Relaxed structures: Pm-3m Sc3InN(110) on P21/c LaTaO4(100)

3 cells of Sc3InN(110) on 2 of LaTaO4(100), with [1-11] along [001]; the film is strained by +2.0% and +1.1% in the plane and −0.6% along its normal. The learned potential PET-MAD placed the film on the substrate, for up to three pairs of terminations. DFT then relaxed up to 6 Å on each side of the interface, with the rest of the substrate held and the rest of the film rigid, and the same atoms of each slab alone.

The interface (12 In, 24 La, 12 N, 96 O, 36 Sc and 24 Ta atoms), relaxed in r2SCAN+rVV10:
204
Lattice="0 7.7989 0 -11.1223 0 0 0 0 48" pbc="T T F"
O -11.079 1.826 7.1
O -5.517 1.826 7.1
O -8.385 5.723 7.1
O -2.824 5.723 7.1
O -8.281 1.549 7.416
O -2.72 1.549 7.416
O -5.62 5.449 7.416
O -0.059 5.449 7.416
La -7.017 3.585 7.712
La -1.456 3.585 7.712
La -6.885 7.484 7.72
La -1.324 7.484 7.72
Ta -9.809 1.712 8.527
Ta -4.247 1.712 8.527
Ta -9.654 5.61 8.528
Ta -4.093 5.61 8.528
O -9.312 3.674 8.621
O -3.75 3.674 8.621
O -10.151 7.573 8.618
O -4.59 7.573 8.618
O -6.008 2.254 9.549
O -0.446 2.254 9.549
O -7.895 6.155 9.55
O -2.334 6.155 9.55
O -8.781 1.475 10.259
O -3.22 1.475 10.259
O -10.682 5.376 10.261
O -5.121 5.376 10.261
O -6.486 0.027 11.15
O -0.924 0.027 11.15
Ta -7.049 1.917 11.169
Ta -1.488 1.917 11.169
O -7.417 3.927 11.151
O -1.855 3.927 11.151
Ta -6.853 5.817 11.17
Ta -1.292 5.817 11.17
O -5.617 2.197 12.43
O -0.056 2.197 12.43
O -8.286 6.096 12.43
O -2.725 6.096 12.43
La -9.851 0.104 12.479
La -4.29 0.104 12.479
La -9.613 4.004 12.479
La -4.052 4.004 12.479
O -8.25 1.884 12.772
O -2.689 1.884 12.772
O -5.653 5.783 12.772
O -0.092 5.783 12.772
O -11.03 0.253 14.523
O -5.469 0.253 14.523
O -8.434 4.153 14.523
O -2.873 4.153 14.523
La -7.07 2.033 14.816
La -1.509 2.033 14.816
La -6.833 5.932 14.816
La -1.271 5.932 14.816
O -11.067 3.839 14.865
O -5.506 3.839 14.865
O -8.397 7.739 14.865
O -2.836 7.739 14.865
Ta -9.821 0.177 16.128
Ta -4.26 0.177 16.128
O -9.263 2.111 16.133
O -3.702 2.111 16.133
Ta -9.643 4.077 16.128
Ta -4.082 4.077 16.128
O -10.201 6.011 16.133
O -4.64 6.011 16.133
O -6.032 0.714 16.977
O -0.471 0.714 16.977
O -7.871 4.613 16.977
O -2.31 4.613 16.977
O -10.651 3.814 17.784
O -5.09 3.814 17.784
O -8.813 7.713 17.784
O -3.252 7.713 17.784
Ta -7.04 0.451 18.634
Ta -1.479 0.451 18.634
O -7.421 2.416 18.628
O -1.86 2.416 18.628
Ta -6.863 4.35 18.634
Ta -1.301 4.35 18.634
O -6.482 6.316 18.628
O -0.921 6.316 18.628
O -5.617 0.688 19.897
O -0.056 0.688 19.897
La -9.613 2.494 19.945
La -4.052 2.494 19.945
O -8.286 4.587 19.897
O -2.725 4.587 19.897
La -9.851 6.394 19.945
La -4.29 6.394 19.945
O -8.25 0.375 20.238
O -2.689 0.375 20.238
O -5.653 4.274 20.238
O -0.092 4.274 20.238
O -8.434 2.643 21.989
O -2.873 2.643 21.989
O -11.03 6.543 21.989
O -5.469 6.543 21.989
La -7.07 0.524 22.282
La -1.509 0.524 22.282
O -11.067 2.33 22.331
O -5.506 2.33 22.331
La -6.833 4.423 22.282
La -1.271 4.423 22.282
O -8.397 6.23 22.331
O -2.836 6.23 22.331
Ta -4.036 2.496 23.544
O -4.067 0.528 23.585
O -9.301 0.6 23.641
Ta -9.636 2.541 23.586
O -10.215 4.469 23.604
Ta -9.848 6.411 23.64
Ta -4.262 6.404 23.579
O -4.178 4.422 23.709
O -7.875 3.026 24.421
O -6.011 6.2 24.531
O -2.319 2.232 24.623
O -0.364 6.958 24.65
O -5.113 2.503 25.184
O -3.186 6.509 25.201
O -8.855 6.204 25.336
O -10.563 2.315 25.367
O -7.203 0.567 25.711
O -1.48 4.553 25.683
Ta -6.947 2.494 26.054
Ta -1.184 2.751 26.212
Ta -7.053 6.415 26.189
Ta -1.391 6.402 26.363
La -3.959 0.728 26.466
O -6.867 4.445 26.522
La -4.258 4.497 26.571
La -9.7 0.373 26.803
O -1.268 0.651 26.821
O -5.39 6.699 27.216
O -2.841 2.685 27.29
O -10.936 6.119 27.335
O -8.331 2.281 27.446
O -5.679 2.08 27.549
O -2.782 6.153 27.659
O -0.361 3.246 27.998
La -9.221 4.493 27.965
O -8.042 6.723 27.982
Sc -1.552 1.554 28.862
Sc -6.967 1.667 28.999
Sc -4.636 6.661 29.086
Sc -0.545 4.127 30.051
Sc -7.943 6.675 30.115
N -5.969 0.202 30.31
N -9.727 5.319 30.322
In -9.754 1.427 30.407
Sc -4.122 1.585 30.431
In -5.982 4.173 30.378
N -2.238 2.768 30.466
In -2.241 6.832 30.631
Sc -8.803 4.037 31.751
Sc -3.193 4.207 31.815
Sc -10.667 6.667 31.782
Sc -6.938 1.473 31.944
Sc -1.294 1.544 31.97
Sc -5.132 6.718 31.991
N -0.412 0.193 33.527
Sc -9.688 1.47 33.496
In -4.135 1.523 33.506
N -7.853 2.8 33.474
Sc -5.997 4.094 33.471
In -0.417 4.116 33.472
N -4.14 5.411 33.509
In -7.877 6.67 33.451
Sc -2.276 6.717 33.558
Sc -6.91 1.489 35.049
Sc -1.349 1.487 35.048
Sc -8.764 4.087 35.048
Sc -3.202 4.089 35.049
Sc -10.617 6.688 35.049
Sc -5.056 6.687 35.048
N -5.994 0.201 36.593
In -9.72 1.534 36.607
Sc -4.133 1.49 36.591
N -2.286 2.8 36.593
In -6.012 4.134 36.607
Sc -0.426 4.09 36.591
N -9.701 5.4 36.593
Sc -7.841 6.689 36.591
In -2.305 6.734 36.607
Sc -6.973 1.574 38.033
Sc -3.265 4.174 38.033
Sc -10.68 6.773 38.033
Sc -1.438 1.61 38.348
Sc -8.853 4.21 38.348
Sc -5.146 6.809 38.348
In -4.225 1.611 39.647
In -0.518 4.21 39.647
In -7.933 6.81 39.647
N -0.383 0.134 39.689
N -7.798 2.734 39.689
N -4.09 5.334 39.689
Sc -9.766 1.597 39.775
Sc -6.059 4.197 39.775
Sc -2.351 6.797 39.775
Sc -6.855 1.405 40.953
Sc -3.148 4.004 40.953
Sc -10.563 6.604 40.953

The strained slab of Pm-3m Sc3InN(110) alone (12 In, 12 N and 36 Sc atoms), relaxed in r2SCAN+rVV10:
60
Lattice="0 7.7989 0 -11.1223 0 0 0 0 25.6" pbc="T T F"
Sc -1.337 1.504 6.797
Sc -8.752 4.104 6.797
Sc -5.044 6.704 6.797
N -5.933 0.168 8.138
In -9.757 1.617 8.14
Sc -4.185 1.608 8.093
N -2.226 2.768 8.138
In -6.05 4.217 8.14
Sc -0.478 4.208 8.093
N -9.641 5.368 8.138
Sc -7.893 6.808 8.093
In -2.342 6.816 8.14
Sc -6.979 1.626 9.503
Sc -3.271 4.226 9.503
Sc -10.686 6.825 9.503
Sc -1.39 1.586 9.773
Sc -8.805 4.185 9.773
Sc -5.097 6.785 9.773
N -0.427 0.233 11.241
Sc -9.69 1.527 11.243
In -4.149 1.561 11.23
N -7.842 2.833 11.241
Sc -5.982 4.127 11.243
In -0.442 4.161 11.23
N -4.135 5.433 11.241
Sc -2.275 6.727 11.243
In -7.856 6.761 11.23
Sc -6.905 1.522 12.801
Sc -1.344 1.521 12.801
Sc -8.759 4.12 12.801
Sc -3.197 4.122 12.801
Sc -10.612 6.721 12.801
Sc -5.051 6.72 12.801
N -5.989 0.234 14.345
Sc -4.128 1.523 14.344
N -2.281 2.833 14.345
Sc -0.421 4.123 14.344
N -9.696 5.433 14.345
Sc -7.835 6.723 14.344
In -9.715 1.567 14.36
In -6.007 4.167 14.36
In -2.3 6.767 14.36
Sc -6.968 1.607 15.786
Sc -3.26 4.207 15.786
Sc -10.675 6.807 15.786
Sc -1.433 1.643 16.101
Sc -8.848 4.243 16.101
Sc -5.141 6.842 16.101
N -0.378 0.168 17.441
In -4.22 1.644 17.399
N -7.793 2.767 17.441
In -0.513 4.244 17.399
N -4.085 5.367 17.441
In -7.927 6.843 17.399
Sc -9.761 1.631 17.528
Sc -6.053 4.23 17.528
Sc -2.346 6.83 17.528
Sc -6.85 1.438 18.706
Sc -3.143 4.037 18.706
Sc -10.558 6.637 18.706
